Relaxed point defects in ZnSnO3 (R3c)

Each is one defect in a periodic cell, named by the atoms that it adds and removes. Nearby atoms may have rearranged, and its site needn't be the most stable one. Unless it was free, the lattice is the bulk crystal's, which may come from another functional.

Sn in place of one O atom (O47Sn17Zn16, charge +5, atomic moments summing to 0.7 μB), loosely relaxed in r2SCAN+rVV10:
80
Lattice="-5.2596 -9.1098 0 -10.5191 0 0 -5.2596 -3.0366 -9.3084" pbc="T T T"
Sn -12.993 -10.7 -9.268
Sn -13.157 -7.509 -9.261
Sn -10.593 -3.077 -9.273
Sn -7.869 -7.593 -9.25
O -16.477 -10.484 -8.363
O -11.578 -4.568 -8.362
O -6.324 -4.397 -8.372
O -13.923 -3.197 -8.363
O -9.004 -9.086 -8.338
O -11.368 -7.897 -8.341
O -16.584 -7.754 -8.319
O -13.939 -5.919 -8.342
O -8.62 -5.907 -8.345
O -14.034 -9.128 -8.237
O -8.79 -3.034 -8.207
Zn -18.393 -10.619 -7.711
Zn -10.508 -6.087 -7.695
Zn -15.8 -6.033 -7.667
Zn -13.276 -10.517 -6.883
Sn -15.83 -9.086 -6.934
Sn -13.139 -4.56 -6.945
Sn -7.897 -4.531 -6.941
Sn -10.452 -9.007 -6.831
O -9.537 -10.626 -6.092
O -17.638 -9.293 -6.061
O -6.782 -5.969 -6.07
O -14.994 -7.477 -6.03
O -9.711 -7.358 -6.043
O -12.102 -6.06 -6.038
O -14.937 -4.688 -6.023
O -9.7 -4.665 -6.046
O -12.377 -2.904 -6.047
O -7.184 -2.905 -5.895
O -14.828 -10.448 -5.752
O -12.201 -9.266 -5.822
Zn -7.819 -7.535 -5.666
Zn -13.156 -7.572 -5.31
Zn -10.535 -3.037 -5.329
Zn -5.268 -3.046 -5.323
Sn -15.723 -6.044 -4.669
Sn -10.54 -6.023 -4.661
Sn -13.165 -1.562 -4.682
Sn -7.882 -1.537 -4.332
O -8.769 -9.052 -3.803
O -6.236 -7.601 -3.832
O -8.702 -6.123 -3.787
O -13.971 -6.245 -3.664
O -11.295 -4.425 -3.691
O -3.672 -2.996 -3.691
O -13.857 -8.938 -3.618
O -11.475 -7.478 -3.585
O -5.984 -4.505 -3.605
O -8.967 -3.04 -3.649
O -11.443 -1.678 -3.593
O -6.057 -1.735 -3.612
Zn -15.738 -9.158 -3.231
Zn -10.582 -9.134 -3.047
Zn -13.152 -4.553 -3.043
Zn -7.854 -4.519 -3.039
Sn -7.907 -7.606 -2.755
Sn -13.141 -7.547 -2.278
Sn -10.527 -3.104 -2.304
Sn -5.201 -3.051 -2.287
O -9.662 -1.467 -1.454
O -12.073 -9.045 -1.381
O -7.009 -3.269 -1.356
O -6.953 -9.004 -1.331
O -14.993 -7.752 -1.311
O -7.116 -6.183 -1.256
O -12.412 -5.964 -1.291
O -9.434 -4.58 -1.332
O -4.156 -4.468 -1.328
O -12.257 -3.247 -1.307
O -4.487 -1.36 -1.324
O -9.392 -7.704 -1.209
Zn -2.629 -1.639 -0.784
Zn -10.564 -6.077 -0.732
Zn -5.155 -5.99 -0.737
Zn -7.795 -1.56 -0.712
Sn -10.348 -0.172 -0.108

Sn in place of one Zn atom (O48Sn17Zn15, charge +2), loosely relaxed in r2SCAN+rVV10:
80
Lattice="-5.2596 -9.1098 0 -10.5191 0 0 -5.2596 -3.0366 -9.3084" pbc="T T T"
Sn -15.767 -12.133 -9.285
Sn -18.403 -7.61 -9.284
Sn -13.167 -7.587 -9.284
Sn -5.26 -3.036 -9.282
O -16.524 -10.516 -8.324
O -11.277 -10.531 -8.291
O -14.189 -9.053 -8.324
O -8.935 -9.068 -8.307
O -16.622 -7.764 -8.325
O -11.369 -7.743 -8.343
O -8.65 -5.977 -8.342
O -13.907 -5.95 -8.308
O -11.54 -4.503 -8.343
O -6.282 -4.499 -8.29
O -14.001 -3.193 -8.293
O -8.718 -3.206 -8.309
Zn -18.389 -10.622 -7.719
Zn -13.167 -10.616 -7.718
Zn -15.785 -6.095 -7.716
Zn -10.519 -6.073 -7.667
Sn -15.777 -9.11 -6.968
Sn -10.543 -9.078 -6.984
Sn -13.11 -4.552 -6.986
Sn -7.907 -4.591 -6.984
O -14.75 -10.597 -6.013
O -9.525 -10.582 -5.955
O -17.579 -9.257 -6.014
O -12.308 -9.3 -5.984
O -15.006 -7.476 -6.012
O -9.778 -7.482 -5.998
O -12.111 -6.01 -5.998
O -6.828 -6.008 -5.986
O -14.92 -4.678 -5.954
O -9.668 -4.725 -5.997
O -7.111 -2.957 -5.954
O -12.421 -2.908 -5.986
Zn -13.123 -7.589 -5.359
Zn -7.905 -7.57 -5.363
Zn -10.53 -3.061 -5.359
Sn -5.259 -3.036 -5.16
Sn -18.332 -10.579 -4.618
Sn -13.23 -10.586 -4.617
Sn -15.775 -6.166 -4.618
Sn -10.519 -6.074 -4.624
O -13.928 -8.971 -3.656
O -8.65 -9.006 -3.667
O -6.311 -7.575 -3.658
O -11.564 -7.549 -3.681
O -13.994 -6.229 -3.667
O -8.718 -6.24 -3.683
O -11.276 -4.433 -3.682
O -5.965 -4.422 -3.699
O -8.915 -2.988 -3.666
O -3.708 -2.957 -3.698
O -11.326 -1.681 -3.659
O -6.104 -1.734 -3.698
Zn -15.783 -9.112 -2.953
Zn -10.519 -9.098 -3.016
Zn -13.139 -4.562 -3.016
Zn -7.898 -4.559 -3.017
Sn -13.14 -7.585 -2.298
Sn -7.9 -7.587 -2.298
Sn -10.517 -3.048 -2.298
Sn -5.26 -3.035 -2.167
O -12.095 -9.073 -1.366
O -7.132 -5.935 -1.368
O -12.33 -3.206 -1.366
O -6.856 -9.047 -1.326
O -14.927 -7.758 -1.327
O -9.678 -7.752 -1.34
O -12.395 -5.96 -1.34
O -9.484 -4.505 -1.341
O -4.216 -4.532 -1.346
O -7.075 -3.193 -1.345
O -9.777 -1.412 -1.326
O -4.486 -1.384 -1.345
Zn -10.519 -6.073 -0.703
Zn -5.272 -6.095 -0.697
Zn -7.903 -1.498 -0.703
Zn -2.606 -1.517 -0.697

Zn in place of one Sn atom (O114Sn37Zn39, charge -2), relaxed in r2SCAN+rVV10:
190
Lattice="0 0 -13.9627 7.8894 10.6282 4.6542 13.1489 -1.5183 -4.6542" pbc="T T T"
Sn 13.14 1.515 -16.285
O 8.919 0.056 -15.293
O 14.188 0.056 -15.299
O 11.362 1.374 -15.281
O 13.891 3.148 -15.298
O 16.802 4.596 -15.303
Zn 10.516 3.043 -14.661
Zn 15.769 3.027 -14.666
Sn 10.521 0.003 -13.956
Sn 5.255 -0.015 -13.943
Sn 13.146 4.556 -13.938
O 7.045 -0.168 -12.972
O 12.302 -0.164 -12.978
O 4.505 1.627 -12.982
O 9.762 1.626 -12.971
O 15.026 1.63 -12.982
O 6.852 3.092 -12.977
O 12.115 3.091 -12.968
O 9.678 4.383 -12.984
O 14.928 4.393 -12.967
O 12.394 6.182 -12.963
O 17.619 6.155 -12.955
O 19.931 7.626 -12.992
O 14.727 7.65 -12.975
O 17.533 8.967 -12.944
Zn 2.588 1.469 -12.404
Zn 7.881 1.518 -12.343
Zn 13.146 1.512 -12.334
Zn 10.514 6.071 -12.324
Zn 15.76 6.083 -12.322
Sn 5.245 3.036 -11.623
Sn 10.518 3.033 -11.615
Sn 15.773 3.031 -11.615
Sn 13.128 7.6 -11.601
Sn 18.416 7.585 -11.631
O 8.645 0.116 -10.657
O 13.902 0.12 -10.674
O 6.296 1.574 -10.655
O 8.729 2.875 -10.653
O 11.273 4.669 -10.653
O 8.929 6.102 -10.664
O 6.082 7.406 -10.674
O 3.399 0.101 -10.626
O 11.553 1.571 -10.65
O 3.479 2.877 -10.638
O 13.985 2.871 -10.649
O 6.001 4.654 -10.639
O 16.519 4.651 -10.631
O 14.178 6.128 -10.642
O 16.626 7.419 -10.644
O 11.344 7.462 -10.633
O 13.917 9.215 -10.649
O 19.156 9.221 -10.645
Zn 0.001 0 -10.048
Zn 5.267 0 -10.006
Zn 10.528 -0.005 -9.993
Zn 13.147 4.55 -9.991
Zn 7.879 4.554 -10.006
Zn 15.792 9.107 -10.011
Zn 10.417 9.187 -9.978
Sn 2.632 1.515 -9.302
Sn 7.891 1.518 -9.294
Sn 13.151 1.5 -9.279
Sn 5.25 6.085 -9.288
Sn 10.519 6.081 -9.292
Sn 15.779 6.07 -9.284
Zn 7.89 10.626 -9.188
O 14.964 1.369 -8.361
O 12.111 0.04 -8.342
O 1.597 0.056 -8.324
O 6.847 0.056 -8.329
O 4.417 1.361 -8.317
O 9.669 1.357 -8.321
O 7.141 3.148 -8.323
O 12.402 3.147 -8.33
O 4.222 4.611 -8.317
O 9.492 4.597 -8.327
O 14.747 4.605 -8.309
O 7.047 5.913 -8.328
O 12.31 5.892 -8.32
O 17.564 5.909 -8.314
O 9.766 7.663 -8.289
O 15.03 7.694 -8.312
O 12.158 9.143 -8.301
O 17.373 9.161 -8.328
O 9.728 10.41 -8.338
Zn 5.265 3.044 -7.688
Zn 10.527 3.025 -7.668
Zn 15.784 3.033 -7.669
Zn 13.15 7.57 -7.668
Zn 18.416 7.592 -7.679
Zn 7.868 7.652 -7.748
Sn 0 0 -6.968
Sn 5.258 0.002 -6.96
Sn 10.522 -0.008 -6.963
Sn 7.897 4.568 -6.969
Sn 10.522 9.119 -6.977
Sn 15.787 9.107 -6.961
Sn 13.152 4.532 -6.946
O 3.475 -0.162 -5.995
O 8.711 -0.155 -6.01
O 14.037 -0.173 -6.023
O 6.016 1.631 -5.998
O 11.263 1.658 -6.02
O 3.669 3.083 -6.003
O 8.921 3.104 -5.986
O 14.164 3.055 -5.979
O 6.105 4.389 -6.001
O 11.358 4.408 -5.994
O 16.618 4.391 -5.999
O 8.641 6.177 -5.984
O 13.903 6.176 -5.988
O 6.278 7.634 -5.972
O 16.82 7.639 -5.995
O 11.561 7.652 -5.99
O 8.734 8.941 -5.991
O 14.011 8.944 -5.977
O 19.243 8.942 -6.019
Zn 7.895 1.528 -5.351
Zn 5.256 6.067 -5.352
Zn 10.516 6.086 -5.357
Zn 13.133 1.389 -5.323
Zn 2.622 1.513 -5.339
Zn 15.785 6.074 -5.337
Sn 5.259 3.036 -4.64
Sn 10.535 3.039 -4.635
Sn 15.772 3.032 -4.638
Sn 7.886 7.591 -4.647
Sn 13.152 7.593 -4.629
Sn 18.425 7.602 -4.625
O 1.87 0.12 -3.688
O 7.125 0.11 -3.673
O 12.419 0.181 -3.684
O 4.231 1.576 -3.667
O 9.488 1.569 -3.674
O 7.046 2.87 -3.669
O 4.515 4.671 -3.675
O 9.772 4.666 -3.663
O 15.041 4.677 -3.666
O 6.86 6.122 -3.662
O 12.12 6.132 -3.658
O 17.372 6.13 -3.676
O 9.679 7.428 -3.674
O 14.937 7.432 -3.655
O 7.14 9.217 -3.669
O 12.399 9.218 -3.659
O 17.631 9.236 -3.706
O 14.778 1.589 -3.635
O 12.301 2.92 -3.647
Zn 10.583 -0.012 -3.095
Zn 5.247 -0.001 -3.014
Zn 7.894 4.547 -3.034
Zn 13.168 4.566 -3.013
Zn 10.516 9.116 -3.025
Zn 15.78 9.115 -3.015
Zn 0.002 0.001 -2.766
Sn 2.623 1.52 -2.309
Sn 7.898 1.505 -2.314
Sn 5.263 6.074 -2.306
Sn 10.518 6.081 -2.307
Sn 15.798 6.087 -2.293
O 3.695 0.045 -1.365
O 3.401 3.162 -1.355
O 8.933 9.157 -1.366
O 19.431 9.204 -1.369
O 6.118 1.351 -1.331
O 8.639 3.147 -1.347
O 6.295 4.603 -1.344
O 11.548 4.625 -1.323
O 8.726 5.91 -1.349
O 13.998 5.914 -1.334
O 6.012 7.7 -1.34
O 11.274 7.709 -1.34
O 16.57 7.701 -1.324
O 14.187 9.159 -1.345
Zn 5.266 3.027 -0.697
Zn 7.89 7.601 -0.685
Zn 13.147 7.596 -0.683
Zn 18.528 7.641 -0.67
Sn 7.889 4.556 0.014
Sn 10.503 9.117 0.029
Sn 15.787 9.106 0.016
O 9.484 7.614 0.948
O 4.423 4.403 0.981
O 7.14 6.176 0.987
O 12.304 8.943 0.978
O 7.06 8.95 0.967
Zn 5.266 6.084 1.641
Sn 7.896 7.597 2.345
O 8.612 9.187 3.287
